Relaxed surfaces of TiLiGa6 (P4/mmm)

Miller indices refer to the conventional cell with roughly a = 4.0 Å, c = 7.9 Å. A slab's termination, or an adsorbate's site, needn't be the most stable one. Unless it was free, the lattice is the bulk crystal's, which may come from another functional.

A (001) slab (24 Ga, 4 Li and 4 Ti atoms), relaxed in r2SCAN:
32
Lattice="5.5636 0 0 0 5.5636 0 0 0 30.7375" pbc="T T F"
Li 0 0 7.316
Ga 2.782 0 7.467
Ga 1.372 1.45 9.258
Ga 4.192 1.45 9.258
Ga 1.372 4.113 9.258
Ga 4.192 4.113 9.258
Ga 2.782 0 11.114
Ga 0 2.782 11.318
Ti 0 0 11.477
Ti 2.782 2.782 11.471
Ga 1.403 1.377 13.41
Ga 4.161 1.377 13.41
Ga 1.403 4.187 13.41
Ga 4.161 4.187 13.41
Ga 0 2.782 15.324
Li 0 0 15.374
Ga 2.782 0 15.414
Li 2.782 2.782 15.364
Ga 1.379 1.405 17.327
Ga 4.184 1.405 17.327
Ga 1.379 4.158 17.327
Ga 4.184 4.158 17.327
Ti 0 0 19.266
Ti 2.782 2.782 19.261
Ga 2.782 0 19.419
Ga 0 2.782 19.624
Ga 1.41 1.331 21.48
Ga 4.154 1.331 21.48
Ga 1.41 4.232 21.48
Ga 4.154 4.232 21.48
Ga 0 2.782 23.27
Li 2.782 2.782 23.422

A (001) slab (12 Ga, 2 Li and 2 Ti atoms), relaxed in r2SCAN with the first 8 atoms held:
16
Lattice="3.9341 0 0 0 3.9341 0 0 0 28.7671" pbc="T T F"
Ti 0 0 11.359
Ga 1.967 1.967 11.359
Ga 1.967 0 13.398
Ga 0 1.967 13.398
Li 0 0 15.369
Ga 1.967 1.967 15.369
Ga 1.967 0 17.339
Ga 0 1.967 17.339
Li 0 0 6.954
Ga 1.967 1.967 7.29
Ga 1.967 0 9.239
Ga 0 1.967 9.239
Ti 0 0 19.282
Ga 1.967 1.967 19.461
Ga 1.967 0 21.483
Ga 0 1.967 21.483

A (112) slab (30 Ga, 5 Li and 5 Ti atoms), relaxed in r2SCAN:
40
Lattice="5.5636 0 0 0 9.7598 0 0 0 23.8814" pbc="T T F"
Li 2.782 1.698 6.995
Ga 2.782 6.486 7.105
Ga 1.383 4.184 7.218
Ga 4.18 4.184 7.218
Ga 1.376 8.958 7.152
Ga 4.188 8.958 7.152
Ga 0 1.736 7.283
Ti 0 6.559 7.578
Ga 1.4 2.562 9.534
Ga 4.163 2.562 9.534
Li 0 0.117 9.604
Ga 2.782 0.144 9.593
Ga 1.436 7.477 9.647
Ga 4.128 7.477 9.647
Ga 0 4.944 9.654
Ti 2.782 5.023 9.794
Ga 1.39 0.974 11.859
Ga 4.173 0.974 11.859
Ti 0 3.417 11.941
Ga 2.782 3.417 11.941
Ga 0 8.297 11.941
Li 2.782 8.297 11.941
Ga 1.39 5.859 12.023
Ga 4.173 5.859 12.023
Ti 2.782 1.811 14.088
Ga 0 1.889 14.227
Ga 1.436 9.116 14.234
Ga 4.128 9.116 14.234
Ga 1.4 4.271 14.348
Ga 4.163 4.271 14.348
Li 0 6.717 14.277
Ga 2.782 6.69 14.289
Ti 0 0.275 16.304
Ga 0 5.097 16.599
Ga 1.383 2.649 16.664
Ga 4.18 2.649 16.664
Ga 1.376 7.635 16.73
Ga 4.188 7.635 16.73
Ga 2.782 0.348 16.776
Li 2.782 5.135 16.886

A (113) slab (72 Ga, 12 Li and 12 Ti atoms), relaxed in r2SCAN:
96
Lattice="5.5636 0 0 0 23.1471 0 0 0 26.2643" pbc="T T F"
Ga 2.782 3.144 7.143
Li 0 2.961 7.18
Ga 1.384 5.319 7.87
Ga 4.18 5.319 7.87
Ga 1.408 16.806 7.855
Ga 4.156 16.806 7.855
Ga 0 7.559 8.138
Ga 2.782 19.052 8.131
Ga 1.383 21.457 8.548
Ga 4.18 21.457 8.548
Li 2.782 0.733 8.614
Ti 2.782 7.567 8.619
Ga 1.411 9.97 8.58
Ga 4.153 9.97 8.58
Ti 0 19.075 8.589
Li 0 12.376 8.789
Ga 0 0.755 9.16
Ga 2.782 12.422 9.189
Ga 1.415 3.182 9.643
Ga 4.149 3.182 9.643
Ga 1.388 14.741 9.553
Ga 4.176 14.741 9.553
Ga 2.782 5.501 10.307
Ga 0 17.046 10.316
Ti 0 5.569 10.484
Ti 2.782 17.133 10.458
Ga 1.354 8.011 10.807
Ga 4.21 8.011 10.807
Ga 1.436 19.554 10.772
Ga 4.128 19.554 10.772
Ga 0 10.389 11.098
Li 2.782 10.36 11.125
Li 0 21.892 11.104
Ga 2.782 21.986 11.069
Ga 1.405 1.179 11.524
Ga 4.159 1.179 11.524
Ga 1.369 12.748 11.545
Ga 4.195 12.748 11.545
Ga 2.782 15.045 12.104
Ga 0 3.516 12.183
Ti 2.782 3.55 12.239
Ti 0 15.101 12.208
Ga 1.398 5.931 12.798
Ga 4.166 5.931 12.798
Ga 1.394 17.469 12.776
Ga 4.169 17.469 12.776
Ga 2.782 8.351 13.15
Ga 0 19.89 13.115
Li 2.782 19.9 13.114
Li 0 8.341 13.15
Ga 1.388 10.772 13.489
Ga 4.176 10.772 13.489
Ga 1.384 22.31 13.466
Ga 4.18 22.31 13.466
Ti 0 1.544 14.025
Ga 2.782 1.578 14.081
Ti 2.782 13.14 14.056
Ga 0 13.196 14.16
Ga 1.377 3.915 14.741
Ga 4.187 3.915 14.741
Ga 1.413 15.493 14.72
Ga 4.151 15.493 14.72
Li 0 17.881 15.139
Ga 0 6.255 15.195
Li 2.782 6.349 15.161
Ga 2.782 17.852 15.166
Ga 1.346 8.687 15.492
Ga 4.217 8.687 15.492
Ga 1.428 20.23 15.457
Ga 4.136 20.23 15.457
Ti 0 11.108 15.806
Ti 2.782 22.671 15.781
Ga 2.782 11.195 15.948
Ga 0 22.74 15.957
Ga 1.367 1.912 16.621
Ga 4.196 1.912 16.621
Ga 1.394 13.5 16.712
Ga 4.169 13.5 16.712
Ga 2.782 4.339 17.104
Ga 0 15.819 17.075
Li 2.782 15.865 17.476
Ti 0 20.674 17.646
Li 0 4.361 17.65
Ga 1.399 6.784 17.717
Ga 4.165 6.784 17.717
Ti 2.782 9.166 17.675
Ga 1.371 18.271 17.685
Ga 4.193 18.271 17.685
Ga 0 9.189 18.133
Ga 2.782 20.682 18.126
Ga 1.374 11.435 18.409
Ga 4.19 11.435 18.409
Ga 1.398 22.922 18.394
Ga 4.166 22.922 18.394
Ga 0 1.95 19.121
Li 2.782 2.133 19.085

A (111) slab (48 Ga, 8 Li and 8 Ti atoms), relaxed in r2SCAN:
64
Lattice="5.5636 0 0 0 16.9752 0 0 0 25.2127" pbc="T T F"
Li 0 3.627 7.242
Ga 2.782 3.592 7.408
Ga 1.401 1.348 7.962
Ga 4.162 1.348 7.962
Ga 1.377 9.677 7.967
Ga 4.187 9.677 7.967
Ga 2.782 7.405 8.392
Ga 0 16.005 8.422
Ti 0 7.482 8.858
Ti 2.782 16.138 8.892
Ga 1.406 5.168 9.135
Ga 4.157 5.168 9.135
Ga 1.39 13.82 9.129
Ga 4.174 13.82 9.129
Ga 2.782 11.436 9.436
Li 0 11.51 9.703
Ga 0 2.834 10.054
Li 2.782 2.827 10.102
Ga 1.443 9 10.597
Ga 4.12 9 10.597
Ga 1.343 0.541 10.707
Ga 4.22 0.541 10.707
Ga 0 6.637 11.311
Ti 2.782 6.599 11.331
Ga 2.782 15.145 11.309
Ti 0 15.149 11.374
Ga 1.397 12.804 11.823
Ga 4.166 12.804 11.823
Ga 1.38 4.282 11.931
Ga 4.184 4.282 11.931
Ga 0 10.495 12.444
Li 2.782 10.514 12.446
Li 0 1.902 12.767
Ga 2.782 1.921 12.769
Ga 1.402 8.134 13.282
Ga 4.162 8.134 13.282
Ga 1.385 16.588 13.39
Ga 4.179 16.588 13.39
Ti 2.782 14.242 13.838
Ti 0 5.818 13.882
Ga 2.782 5.78 13.902
Ga 0 14.247 13.904
Ga 1.439 11.876 14.506
Ga 4.125 11.876 14.506
Ga 1.339 3.416 14.616
Ga 4.225 3.416 14.616
Li 0 9.59 15.11
Ga 2.782 9.582 15.159
Li 2.782 0.907 15.509
Ga 0 0.981 15.776
Ga 1.375 7.248 16.077
Ga 4.188 7.248 16.077
Ga 1.392 15.572 16.084
Ga 4.171 15.572 16.084
Ti 0 13.253 16.321
Ti 2.782 4.934 16.355
Ga 0 5.012 16.821
Ga 2.782 13.387 16.791
Ga 1.405 2.74 17.246
Ga 4.159 2.74 17.246
Ga 1.38 11.069 17.251
Ga 4.183 11.069 17.251
Ga 0 8.825 17.804
Li 2.782 8.789 17.971
